Relaxed structures from a DFT study of H on O's site in a stack of amorphous Al2O3 between Ru(0001) electrodes

They can include metastable forms and reference structures, such as a clean host or a free molecule. Learned potentials proposed many of the starting structures, and made any amorphous part.

A periodic cell (Al56HO83Ru75), relaxed in r2SCAN:
215
Lattice="9.7515 0 0 0.3751 9.7442 0 0.039 -0.5959 27.3026" pbc="T T T"
Ru 3.37 0.404 0.029
Ru 8.604 1.696 0.017
Ru 1.463 2.353 0.04
Ru 4.043 2.95 0.025
Ru 9.382 4.26 0.01
Ru 4.804 5.55 -0.002
Ru 0.365 6.837 0.034
Ru 2.98 7.55 0.009
Ru 5.556 8.2 0.048
Ru 5.985 1.029 0.061
Ru 2.174 4.988 0.052
Ru 8.213 3.197 2.05
Ru 6.352 5.161 2.031
Ru 7.485 0.6 2.082
Ru 0.335 1.241 2.069
Ru 2.97 1.914 2.119
Ru 5.585 2.575 2.088
Ru 1.066 3.842 2.139
Ru 3.715 4.491 2.101
Ru 8.973 5.803 2.082
Ru 1.841 6.465 2.084
Ru 4.457 7.084 2.079
Ru 7.103 7.751 2.055
Ru 9.724 8.395 2.073
Ru 2.586 9.058 2.053
Ru 5.217 9.695 2.077
Ru 3.338 0.392 4.217
Ru 5.977 1.055 4.22
Ru 8.604 1.694 4.234
Ru 1.477 2.33 4.243
Ru 4.103 2.991 4.229
Ru 6.722 3.645 4.208
Ru 9.331 4.294 4.23
Ru 2.224 4.937 4.234
Ru 4.86 5.593 4.213
Ru 7.467 6.239 4.225
Ru 0.328 6.89 4.225
Ru 2.975 7.559 4.205
Ru 5.598 8.184 4.217
Ru 8.233 8.837 4.218
Ru 1.098 9.48 4.227
Ru 4.836 -0.037 6.327
Ru 1.837 6.471 6.335
Ru 7.465 0.609 6.354
Ru 0.356 1.248 6.371
Ru 2.976 1.907 6.402
Ru 5.627 2.55 6.352
Ru 8.238 3.212 6.381
Ru 1.079 3.852 6.387
Ru 3.723 4.514 6.363
Ru 6.348 5.147 6.352
Ru 8.977 5.8 6.368
Ru 4.47 7.093 6.372
Ru 7.094 7.743 6.385
Ru 9.722 8.411 6.388
Ru 2.589 9.062 6.38
Ru 3.353 0.375 8.439
Ru 5.924 1.004 8.411
Ru 4.116 3.02 8.406
Ru 6.696 3.635 8.412
Ru 2.248 4.965 8.421
Ru 4.845 5.63 8.413
Ru 7.491 6.245 8.437
Ru 0.344 6.897 8.445
Ru 2.933 7.508 8.408
Ru 5.568 8.188 8.433
Ru 8.277 8.82 8.432
Ru 1.094 9.464 8.435
Ru 8.611 1.68 8.537
Ru 1.493 2.323 8.45
Ru 9.367 4.333 8.458
O 4.783 -0.074 9.936
H 7.978 1.455 10.046
O 6.159 3.437 10.3
Al 9.538 2.405 10.747
Al 2.689 4.017 10.665
Al 7.839 7.161 10.796
O 1.587 2.522 11.016
O 8.919 4.103 11.127
Al 7.115 4.403 11.349
O 7.304 8.77 11.341
Al 5.219 -0.085 11.647
O 6.586 6.096 11.662
O 3.988 3.636 11.898
O 1.864 5.027 11.979
Al 7.802 0.344 12.142
O 9.167 1.476 12.247
Al 9.895 5.123 12.202
O 9.078 6.697 12.177
O 3.909 1.034 12.43
O 6.29 1.18 12.367
Al 2.314 1.766 12.42
Al 5.307 2.654 12.743
O 4.947 8.431 12.791
O 6.902 3.609 12.925
Al 5.673 6.806 13.014
O 1.632 0.303 13.179
Al 3.101 4.537 13.251
O 8.91 9.132 13.447
O 4.246 5.936 13.487
Al 3.674 9.434 13.68
O 2.329 2.878 13.767
O 9.458 4.422 13.813
Al 8.722 7.448 13.779
Al 9.749 0.59 13.918
O 7.015 7.117 14.245
Al 8.063 3.341 14.263
O 4.817 3.206 14.408
O 2.339 5.178 14.78
O 8.536 1.688 14.877
O 9.997 6.934 14.922
O 3.241 8.166 14.95
O 3.691 0.72 15.18
Al 3.31 2.488 15.23
Al 0.633 5.162 15.166
Al 3.591 6.389 15.199
O 0.5 -0.132 15.529
O 7.278 4.083 15.649
Al 5.493 4.159 15.913
O 5.217 5.955 15.858
Al 6.615 7.31 16.016
Al 1.186 7.914 16.101
Al 7.758 0.713 16.357
O 1.867 2.315 16.4
O 7.922 8.667 16.383
Al 3.836 9.193 16.373
O 3.945 3.532 16.625
O 9.727 4.693 16.636
Al 0.88 0.983 16.843
O 6.277 1.481 16.765
O 2.529 6.789 16.753
O 5.287 8.354 16.893
Al 8.088 4.61 17.207
O 7.5 6.373 17.354
O 2.112 -0.189 17.569
O 9.054 1.234 17.66
O 0.436 8.037 17.714
Al 2.668 3.068 17.811
O 6.156 3.996 17.841
Al 5.65 2.261 18.138
Al 8.502 7.693 18.125
Al 2.953 6.244 18.35
O 3.916 1.948 18.638
O 4.696 6.348 18.617
Al 5.631 7.864 18.562
O 2.524 4.62 18.806
O 8.618 3.953 18.856
O 1.226 2.533 18.975
O 7.205 8.586 19.01
Al 1.524 8.756 18.982
Al 9.191 2.254 19.187
Al 5.59 4.98 19.202
O 6.623 1.668 19.589
O 2.525 7.424 19.569
O 4.893 8.909 19.743
O 9.029 6.806 19.765
Al 1.628 3.851 20.131
O 10.021 9.185 20.125
O 6.73 5.867 20.177
Al 6.123 0.006 20.267
Al 3.42 1.452 20.259
O 4.996 3.831 20.317
Al 8.497 5.145 20.259
O 2.231 0.146 20.457
Al 3.566 8.217 20.815
Al 6.238 2.856 20.942
O 9.405 1.835 21.018
O 2.67 2.853 21.135
Al 8.895 8.073 21.067
O 7.748 3.808 21.204
O 0.513 4.752 21.153
O 4.83 1.026 21.283
Al 0.704 0.381 21.545
O 7.253 -0.433 21.57
O 4.868 7.286 21.798
Al 6.294 6.214 21.866
O 7.968 6.765 22.275
O 2.584 8.06 22.307
Al 8.412 2.611 22.364
O 6.494 2.352 22.612
O 9.887 8.802 22.561
Al 2.649 2.721 22.877
Al 0.599 4.793 22.948
O 1.647 1.27 23.005
Al 5.037 0.937 23.065
O 5.959 5.053 23.145
Al 7.944 -0.163 23.338
Al 4.127 7.737 23.403
O 4.211 2.434 23.572
O 9.112 3.76 23.563
O 2.148 4.238 23.571
Al 1.455 7.764 23.646
O 3.782 -0.227 23.703
O 8.672 1.391 23.693
O 0.405 6.342 23.718
Al 5.656 3.448 23.896
O 6.289 0.209 23.979
Al 8.464 6.692 24.002
O 5.639 7.426 24.347
Al 2.284 0.403 24.449
O 2.97 6.755 24.36
O 8.281 8.299 24.647
Al 5.93 5.796 24.904
Al 8.566 2.676 25.006
Al 2.887 5.118 25.038
O 1.517 8.944 24.953
O 6.818 3.036 25.15
O 4.631 4.592 25.108
O 7.656 5.699 25.15
Al 6.557 8.721 25.211
O 2.834 1.342 25.817
Ru 1.137 8.859 27.226
Ru 6.747 3.02 27.272
Ru 7.558 5.669 27.288
Ru 8.285 8.276 27.293

A periodic cell (Al56HO83Ru75), relaxed in r2SCAN:
215
Lattice="9.7515 0 0 0.3751 9.7442 0 0.039 -0.5959 27.3026" pbc="T T T"
Ru 3.34 0.393 0.022
Ru 8.573 1.682 0.01
Ru 1.434 2.344 0.032
Ru 4.012 2.94 0.014
Ru 9.354 4.253 0.005
Ru 2.143 4.981 0.039
Ru 0.332 6.825 0.027
Ru 2.949 7.54 0.002
Ru 5.527 8.188 0.037
Ru 5.952 1.02 0.052
Ru 8.179 3.189 2.041
Ru 6.319 5.15 2.023
Ru 7.072 7.743 2.047
Ru 2.551 9.05 2.047
Ru 7.452 0.59 2.073
Ru 0.303 1.233 2.059
Ru 2.936 1.903 2.109
Ru 5.555 2.566 2.077
Ru 1.034 3.832 2.128
Ru 3.682 4.481 2.091
Ru 8.941 5.794 2.08
Ru 1.808 6.454 2.075
Ru 4.424 7.074 2.068
Ru 9.693 8.389 2.061
Ru 5.185 9.684 2.066
Ru 3.3 0.379 4.206
Ru 5.945 1.043 4.208
Ru 8.57 1.683 4.218
Ru 1.439 2.32 4.238
Ru 4.067 2.982 4.212
Ru 6.688 3.635 4.206
Ru 9.3 4.282 4.224
Ru 2.188 4.929 4.222
Ru 4.825 5.582 4.2
Ru 7.433 6.231 4.215
Ru 0.295 6.882 4.219
Ru 2.936 7.551 4.197
Ru 5.567 8.17 4.201
Ru 8.201 8.828 4.214
Ru 1.062 9.474 4.234
Ru 4.8 -0.057 6.299
Ru 7.436 0.607 6.348
Ru 5.574 2.529 6.334
Ru 3.689 4.504 6.344
Ru 6.309 5.151 6.336
Ru 1.799 6.461 6.329
Ru 0.299 1.243 6.389
Ru 2.946 1.892 6.37
Ru 8.199 3.197 6.37
Ru 1.044 3.845 6.373
Ru 8.94 5.792 6.365
Ru 4.434 7.082 6.355
Ru 7.058 7.734 6.374
Ru 9.685 8.393 6.389
Ru 2.559 9.053 6.375
Ru 3.337 0.376 8.429
Ru 5.902 0.991 8.396
Ru 1.465 2.298 8.433
Ru 4.06 3.019 8.374
Ru 6.666 3.619 8.377
Ru 9.329 4.314 8.447
Ru 2.218 4.956 8.411
Ru 4.8 5.61 8.401
Ru 7.45 6.223 8.437
Ru 0.304 6.882 8.447
Ru 2.906 7.492 8.4
Ru 5.531 8.178 8.425
Ru 8.255 8.835 8.434
Ru 1.05 9.466 8.443
Ru 8.595 1.66 8.497
O 4.785 -0.064 9.936
H 6.728 2.409 10.449
O 6.354 3.313 10.456
Al 9.617 2.387 10.723
Al 2.779 4.005 10.655
Al 7.882 7.147 10.773
O 1.662 2.528 11.03
O 9.001 4.095 11.163
O 7.316 8.731 11.362
Al 7.248 4.427 11.468
Al 5.26 -0.088 11.635
O 6.626 6.076 11.672
O 4.081 3.651 11.91
O 1.947 5.034 11.965
Al 7.869 0.321 12.078
O 9.215 1.471 12.228
Al 0.232 5.123 12.216
O 9.118 6.674 12.181
O 6.362 1.206 12.272
Al 2.376 1.776 12.436
O 3.985 1.058 12.476
Al 5.356 2.642 12.794
O 4.984 8.442 12.79
O 6.967 3.602 12.998
Al 5.72 6.823 13.016
O 1.687 0.316 13.187
Al 3.164 4.554 13.247
O 8.957 9.13 13.418
O 4.307 5.943 13.499
Al 3.352 -0.3 13.7
O 2.397 2.9 13.772
O 9.526 4.422 13.832
Al 8.76 7.45 13.772
Al 9.787 0.585 13.908
O 7.056 7.126 14.249
Al 8.137 3.345 14.315
O 4.883 3.191 14.45
O 2.387 5.2 14.769
O 8.587 1.681 14.89
O 10.029 6.942 14.925
O 3.308 8.171 14.954
O 3.726 0.731 15.204
Al 3.35 2.499 15.248
Al 0.691 5.179 15.179
Al 3.642 6.398 15.206
O 0.539 -0.137 15.523
O 7.337 4.086 15.691
O 5.264 5.958 15.872
Al 5.54 4.161 15.951
Al 6.653 7.316 16.023
Al 1.203 7.918 16.116
Al 7.786 0.717 16.369
O 1.889 2.323 16.399
O 7.953 8.674 16.388
Al 3.869 9.196 16.387
O 3.956 3.56 16.632
O 9.793 4.717 16.656
Al 0.909 0.984 16.836
O 6.305 1.489 16.77
O 2.553 6.799 16.751
O 5.322 8.357 16.903
Al 8.153 4.632 17.222
O 7.54 6.379 17.361
O 2.135 -0.185 17.57
O 9.084 1.234 17.664
O 0.458 8.045 17.726
Al 2.681 3.082 17.814
O 6.159 3.992 17.854
Al 5.665 2.258 18.145
Al 8.526 7.701 18.145
Al 2.963 6.252 18.351
O 3.928 1.954 18.637
O 4.706 6.349 18.617
Al 5.652 7.857 18.571
O 2.536 4.631 18.813
O 8.64 3.956 18.861
O 1.244 2.542 18.978
O 7.222 8.589 19.02
Al 1.544 8.774 18.994
Al 9.215 2.255 19.191
Al 5.591 4.978 19.207
O 6.624 1.667 19.598
O 2.534 7.428 19.57
O 4.903 8.907 19.741
O 9.04 6.806 19.773
Al 1.639 3.861 20.136
O 10.024 9.183 20.128
O 6.735 5.869 20.175
Al 6.125 0.008 20.274
Al 3.421 1.459 20.256
O 4.996 3.836 20.329
Al 8.504 5.148 20.269
O 2.232 0.15 20.441
Al 3.574 8.22 20.813
Al 6.241 2.861 20.945
O 9.412 1.835 21.017
O 2.674 2.856 21.138
Al 8.895 8.074 21.073
O 7.752 3.807 21.202
O 0.516 4.753 21.157
O 4.823 1.019 21.285
Al 0.707 0.376 21.548
O 7.253 -0.433 21.576
O 4.864 7.282 21.793
Al 6.291 6.212 21.865
O 7.966 6.762 22.273
O 2.581 8.075 22.299
Al 8.413 2.606 22.363
O 6.494 2.349 22.61
O 9.884 8.799 22.563
Al 2.646 2.717 22.878
O 1.647 1.264 22.997
Al 0.595 4.789 22.951
Al 5.034 0.934 23.066
O 5.956 5.049 23.139
Al 7.941 -0.165 23.343
Al 4.123 7.736 23.397
O 4.209 2.43 23.571
O 9.106 3.757 23.562
O 2.143 4.233 23.571
Al 1.452 7.76 23.639
O 3.78 -0.23 23.706
O 8.671 1.388 23.693
O 0.4 6.34 23.716
Al 5.651 3.447 23.893
O 6.285 0.209 23.98
Al 8.458 6.688 24.001
O 2.963 6.751 24.342
O 5.637 7.421 24.332
Al 2.276 0.396 24.444
O 8.272 8.294 24.648
Al 5.921 5.795 24.904
O 1.509 8.938 24.947
Al 8.56 2.676 25.006
Al 2.88 5.118 25.034
O 6.809 3.029 25.146
O 4.622 4.589 25.1
O 7.648 5.691 25.144
Al 6.543 8.715 25.206
O 2.809 1.345 25.809
Ru 1.109 8.85 27.218
Ru 6.718 3.011 27.265
Ru 4.816 4.947 27.291
Ru 7.527 5.66 27.282
Ru 8.259 8.268 27.284

A periodic cell (Al56HO83Ru75), relaxed in r2SCAN:
215
Lattice="9.7515 0 0 0.3751 9.7442 0 0.039 -0.5959 27.3026" pbc="T T T"
Ru 3.382 0.395 0.028
Ru 8.614 1.689 0.015
Ru 1.473 2.346 0.04
Ru 4.054 2.942 0.024
Ru 9.392 4.252 0.008
Ru 4.812 5.544 -0.003
Ru 0.374 6.83 0.032
Ru 2.99 7.543 0.009
Ru 5.566 8.192 0.047
Ru 5.995 1.022 0.061
Ru 2.184 4.981 0.052
Ru 8.225 3.19 2.048
Ru 6.362 5.154 2.03
Ru 7.496 0.593 2.082
Ru 0.347 1.234 2.068
Ru 2.981 1.907 2.118
Ru 5.595 2.567 2.087
Ru 1.077 3.834 2.135
Ru 3.725 4.483 2.099
Ru 8.983 5.795 2.079
Ru 1.852 6.457 2.082
Ru 4.468 7.077 2.079
Ru 7.115 7.745 2.054
Ru 9.735 8.39 2.068
Ru 2.595 9.053 2.053
Ru 5.229 9.689 2.076
Ru 3.349 0.385 4.216
Ru 5.989 1.049 4.224
Ru 8.615 1.685 4.228
Ru 1.489 2.321 4.246
Ru 4.115 2.984 4.227
Ru 6.734 3.639 4.209
Ru 9.345 4.288 4.228
Ru 2.239 4.93 4.233
Ru 4.871 5.586 4.212
Ru 7.479 6.235 4.222
Ru 0.341 6.884 4.222
Ru 2.985 7.552 4.204
Ru 5.611 8.175 4.213
Ru 8.246 8.83 4.219
Ru 1.111 9.475 4.236
Ru 4.846 -0.048 6.32
Ru 7.477 0.602 6.349
Ru 6.366 5.142 6.349
Ru 1.851 6.463 6.336
Ru 0.359 1.246 6.38
Ru 2.995 1.903 6.402
Ru 5.637 2.543 6.353
Ru 8.25 3.205 6.371
Ru 1.094 3.848 6.383
Ru 3.738 4.505 6.365
Ru 8.991 5.796 6.362
Ru 4.485 7.087 6.372
Ru 7.105 7.736 6.383
Ru 9.736 8.397 6.385
Ru 2.606 9.056 6.382
Ru 3.371 0.371 8.436
Ru 5.925 1.002 8.444
Ru 1.509 2.309 8.446
Ru 4.142 3.011 8.414
Ru 6.715 3.628 8.408
Ru 2.261 4.954 8.417
Ru 4.863 5.621 8.411
Ru 7.51 6.241 8.436
Ru 0.36 6.896 8.438
Ru 2.954 7.496 8.408
Ru 5.58 8.176 8.435
Ru 8.299 8.809 8.449
Ru 1.105 9.453 8.436
Ru 8.666 1.689 8.495
Ru 9.373 4.322 8.453
H 7.561 0.785 9.502
O 4.764 -0.098 9.944
O 6.171 3.414 10.295
Al 9.534 2.41 10.731
Al 2.684 4.024 10.667
Al 7.813 7.162 10.802
O 1.579 2.533 11.018
O 8.915 4.112 11.128
Al 7.111 4.398 11.344
O 7.252 8.742 11.399
Al 5.186 -0.093 11.661
O 6.566 6.084 11.66
O 3.983 3.641 11.9
O 1.857 5.034 11.98
Al 7.765 0.331 12.153
O 9.121 1.466 12.204
Al 9.887 5.131 12.202
O 9.063 6.701 12.178
O 3.88 1.025 12.429
O 6.261 1.181 12.365
Al 2.298 1.773 12.421
Al 5.299 2.661 12.746
O 4.91 8.426 12.807
O 6.893 3.611 12.923
Al 5.66 6.807 13.013
O 1.601 0.316 13.178
Al 3.09 4.541 13.253
O 4.235 5.937 13.496
O 8.891 9.136 13.457
Al 3.64 9.436 13.683
O 2.32 2.884 13.768
O 9.448 4.428 13.813
Al 8.707 7.45 13.781
Al 9.725 0.596 13.918
O 7.001 7.117 14.245
Al 8.051 3.353 14.262
O 4.809 3.206 14.412
O 2.326 5.18 14.783
O 8.523 1.697 14.868
O 9.988 6.941 14.921
O 3.196 8.17 14.961
O 3.673 0.72 15.178
Al 3.299 2.491 15.232
Al 0.621 5.168 15.168
Al 3.577 6.39 15.206
O 0.48 -0.121 15.53
O 7.266 4.091 15.649
Al 5.482 4.163 15.915
O 5.204 5.96 15.863
Al 6.603 7.312 16.015
Al 1.19 7.922 16.091
Al 7.748 0.717 16.356
O 1.857 2.32 16.401
O 7.908 8.671 16.382
Al 3.823 9.199 16.377
O 3.935 3.535 16.626
O 9.714 4.696 16.636
Al 0.868 0.99 16.844
O 6.267 1.487 16.764
O 2.52 6.785 16.76
O 5.273 8.358 16.891
Al 8.077 4.613 17.208
O 7.489 6.377 17.353
O 2.099 -0.184 17.569
O 9.041 1.241 17.659
O 0.428 8.04 17.706
Al 2.66 3.071 17.814
O 6.148 4.001 17.84
Al 5.643 2.266 18.14
Al 8.494 7.697 18.12
Al 2.947 6.245 18.355
O 3.909 1.95 18.638
O 4.69 6.353 18.622
Al 5.623 7.87 18.56
O 2.519 4.621 18.81
O 8.609 3.958 18.857
O 1.216 2.536 18.975
O 7.198 8.589 19.008
Al 1.512 8.754 18.976
Al 9.18 2.258 19.189
Al 5.586 4.985 19.203
O 6.622 1.672 19.588
O 2.517 7.428 19.568
O 4.886 8.919 19.74
O 9.025 6.811 19.762
Al 1.622 3.851 20.133
O 10.016 9.19 20.122
O 6.727 5.87 20.178
Al 6.12 0.011 20.266
Al 3.418 1.454 20.26
O 4.993 3.831 20.314
Al 8.493 5.15 20.259
O 2.228 0.151 20.464
Al 3.559 8.223 20.813
Al 6.235 2.859 20.942
O 9.4 1.839 21.019
O 2.667 2.855 21.135
Al 8.892 8.077 21.066
O 7.745 3.812 21.205
O 0.509 4.757 21.153
O 4.83 1.033 21.282
Al 0.7 0.387 21.544
O 7.249 -0.429 21.569
O 4.865 7.29 21.791
Al 6.291 6.219 21.865
O 7.967 6.768 22.273
O 2.581 8.058 22.306
Al 8.409 2.615 22.365
O 6.493 2.355 22.613
O 9.885 8.807 22.559
Al 2.648 2.723 22.877
Al 0.599 4.797 22.947
O 1.645 1.274 23.007
Al 5.038 0.941 23.064
O 5.957 5.055 23.142
Al 7.942 -0.159 23.338
Al 4.126 7.739 23.397
O 4.21 2.437 23.573
O 9.112 3.763 23.564
O 2.149 4.243 23.569
Al 1.455 7.766 23.646
O 3.781 -0.225 23.697
O 8.671 1.394 23.694
O 0.405 6.345 23.718
Al 5.657 3.452 23.898
O 6.288 0.213 23.981
Al 8.463 6.695 24
O 5.643 7.429 24.334
Al 2.285 0.405 24.447
O 2.972 6.758 24.361
O 8.28 8.302 24.647
Al 5.93 5.802 24.902
Al 8.568 2.68 25.006
Al 2.89 5.12 25.036
O 1.518 8.946 24.953
O 4.634 4.594 25.109
O 7.656 5.699 25.147
O 6.819 3.036 25.15
Al 6.555 8.72 25.208
O 2.844 1.336 25.818
Ru 1.146 8.851 27.226
Ru 6.755 3.015 27.272
Ru 7.566 5.664 27.286
Ru 8.295 8.27 27.289

A periodic cell (Al56HO83Ru75), relaxed in r2SCAN:
215
Lattice="9.7515 0 0 0.3751 9.7442 0 0.039 -0.5959 27.3026" pbc="T T T"
Ru 3.375 0.391 0.031
Ru 8.608 1.685 0.02
Ru 1.472 2.342 0.045
Ru 4.05 2.938 0.027
Ru 9.388 4.246 0.013
Ru 4.809 5.54 0.001
Ru 0.372 6.826 0.036
Ru 2.986 7.54 0.012
Ru 5.565 8.187 0.05
Ru 5.994 1.018 0.066
Ru 2.18 4.977 0.053
Ru 6.359 5.148 2.033
Ru 7.492 0.586 2.085
Ru 0.344 1.229 2.071
Ru 2.977 1.902 2.122
Ru 5.593 2.564 2.087
Ru 8.219 3.187 2.051
Ru 1.074 3.83 2.139
Ru 3.721 4.479 2.103
Ru 8.98 5.79 2.083
Ru 1.848 6.451 2.085
Ru 4.465 7.073 2.082
Ru 7.111 7.74 2.057
Ru 9.732 8.386 2.072
Ru 2.591 9.048 2.057
Ru 5.224 9.684 2.079
Ru 3.344 0.381 4.218
Ru 5.984 1.044 4.224
Ru 8.611 1.68 4.23
Ru 4.111 2.978 4.23
Ru 6.73 3.631 4.21
Ru 9.341 4.279 4.232
Ru 2.234 4.925 4.235
Ru 4.869 5.58 4.216
Ru 7.475 6.228 4.227
Ru 0.339 6.88 4.228
Ru 2.981 7.546 4.204
Ru 5.608 8.172 4.214
Ru 8.242 8.823 4.224
Ru 1.107 9.473 4.245
Ru 1.485 2.316 4.252
Ru 4.846 -0.054 6.326
Ru 1.847 6.456 6.336
Ru 7.474 0.593 6.357
Ru 0.35 1.241 6.398
Ru 2.99 1.89 6.406
Ru 5.635 2.536 6.358
Ru 8.24 3.196 6.38
Ru 1.091 3.84 6.385
Ru 3.737 4.5 6.364
Ru 6.363 5.129 6.357
Ru 8.989 5.79 6.368
Ru 4.483 7.083 6.373
Ru 7.097 7.723 6.384
Ru 9.731 8.389 6.393
Ru 2.607 9.046 6.382
Ru 3.364 0.364 8.443
Ru 5.937 1.004 8.422
Ru 4.128 3.006 8.411
Ru 6.71 3.603 8.429
Ru 2.258 4.947 8.419
Ru 4.861 5.617 8.414
Ru 7.506 6.232 8.444
Ru 0.369 6.871 8.442
Ru 2.951 7.482 8.409
Ru 5.58 8.179 8.442
Ru 8.282 8.795 8.444
Ru 8.648 1.678 8.501
Ru 1.514 2.313 8.456
Ru 9.371 4.309 8.455
Ru 1.128 9.443 8.452
H 8.938 0.23 9.553
O 4.79 -0.072 9.937
O 6.219 3.363 10.328
Al 9.525 2.446 10.735
Al 2.685 4.038 10.671
Al 7.811 7.177 10.804
O 1.574 2.543 11.014
O 8.924 4.139 11.141
Al 7.122 4.41 11.35
O 7.258 8.765 11.39
Al 5.187 -0.079 11.66
O 6.567 6.095 11.661
O 3.989 3.653 11.897
O 1.863 5.046 11.988
Al 7.76 0.348 12.164
O 9.114 1.484 12.2
Al 9.895 5.155 12.213
O 9.065 6.722 12.182
O 3.868 1.024 12.414
O 6.254 1.188 12.392
Al 2.291 1.777 12.415
Al 5.311 2.685 12.741
O 4.914 8.434 12.803
O 6.9 3.63 12.933
Al 5.661 6.816 13.015
O 1.595 0.322 13.178
Al 3.098 4.545 13.258
O 4.236 5.948 13.497
O 8.89 9.151 13.464
Al 3.639 9.443 13.677
O 2.32 2.888 13.763
O 9.454 4.445 13.82
Al 8.71 7.464 13.788
Al 9.725 0.607 13.925
O 7.003 7.126 14.247
Al 8.059 3.367 14.268
O 4.803 3.226 14.406
O 2.333 5.182 14.789
O 8.528 1.71 14.872
O 9.994 6.952 14.923
O 3.198 8.179 14.959
O 3.675 0.729 15.173
Al 3.3 2.498 15.228
Al 0.627 5.18 15.176
Al 3.579 6.399 15.207
O 0.482 -0.111 15.534
O 7.268 4.098 15.654
Al 5.484 4.171 15.916
O 5.206 5.967 15.864
Al 6.604 7.32 16.017
Al 1.194 7.933 16.096
Al 7.749 0.724 16.358
O 1.859 2.327 16.401
O 7.911 8.678 16.382
Al 3.826 9.209 16.374
O 3.941 3.534 16.627
O 9.716 4.708 16.641
Al 0.869 0.999 16.848
O 6.268 1.494 16.764
O 2.522 6.792 16.761
O 5.274 8.366 16.89
Al 8.078 4.621 17.213
O 7.49 6.385 17.356
O 2.101 -0.178 17.568
O 9.042 1.248 17.662
O 0.429 8.048 17.709
Al 2.663 3.075 17.814
O 6.149 4.007 17.844
Al 5.642 2.272 18.14
Al 8.496 7.702 18.123
Al 2.948 6.25 18.355
O 3.909 1.952 18.639
O 4.69 6.358 18.622
Al 5.623 7.875 18.56
O 2.521 4.625 18.81
O 8.61 3.962 18.86
O 1.217 2.54 18.975
O 7.198 8.595 19.009
Al 1.515 8.761 18.979
Al 9.181 2.263 19.191
Al 5.586 4.99 19.206
O 6.62 1.676 19.589
O 2.517 7.432 19.569
O 4.885 8.921 19.741
O 9.025 6.814 19.764
Al 1.623 3.855 20.133
O 10.015 9.193 20.124
O 6.727 5.873 20.181
Al 6.119 0.014 20.267
Al 3.417 1.455 20.261
O 4.992 3.835 20.315
Al 8.493 5.154 20.263
O 2.227 0.153 20.462
Al 3.56 8.225 20.815
Al 6.235 2.863 20.944
O 9.4 1.841 21.02
O 2.666 2.856 21.136
Al 8.891 8.079 21.068
O 7.745 3.814 21.207
O 0.51 4.759 21.155
O 4.828 1.032 21.285
Al 0.699 0.388 21.547
O 7.248 -0.428 21.57
O 4.864 7.291 21.793
Al 6.29 6.221 21.869
O 7.967 6.769 22.276
O 2.58 8.06 22.307
Al 8.408 2.615 22.367
O 6.492 2.356 22.613
O 9.884 8.807 22.561
Al 2.647 2.724 22.878
Al 0.598 4.797 22.949
O 1.645 1.274 23.008
Al 5.036 0.941 23.066
O 5.955 5.056 23.145
Al 7.941 -0.159 23.34
Al 4.125 7.739 23.399
O 4.21 2.437 23.575
O 9.111 3.763 23.565
O 2.148 4.242 23.571
Al 1.453 7.766 23.648
O 3.78 -0.225 23.7
O 8.67 1.394 23.695
O 0.403 6.345 23.72
Al 5.656 3.452 23.899
O 6.287 0.213 23.982
Al 8.461 6.694 24.003
O 5.642 7.429 24.336
Al 2.284 0.404 24.449
O 2.971 6.757 24.36
O 8.279 8.301 24.649
Al 5.928 5.803 24.906
Al 8.567 2.68 25.008
Al 2.888 5.12 25.039
O 1.517 8.945 24.955
O 4.633 4.594 25.111
O 7.654 5.697 25.149
O 6.818 3.034 25.152
Al 6.552 8.721 25.211
O 2.842 1.332 25.821
Ru 1.144 8.848 27.231
Ru 6.753 3.01 27.273
Ru 7.563 5.66 27.289
Ru 8.291 8.265 27.294
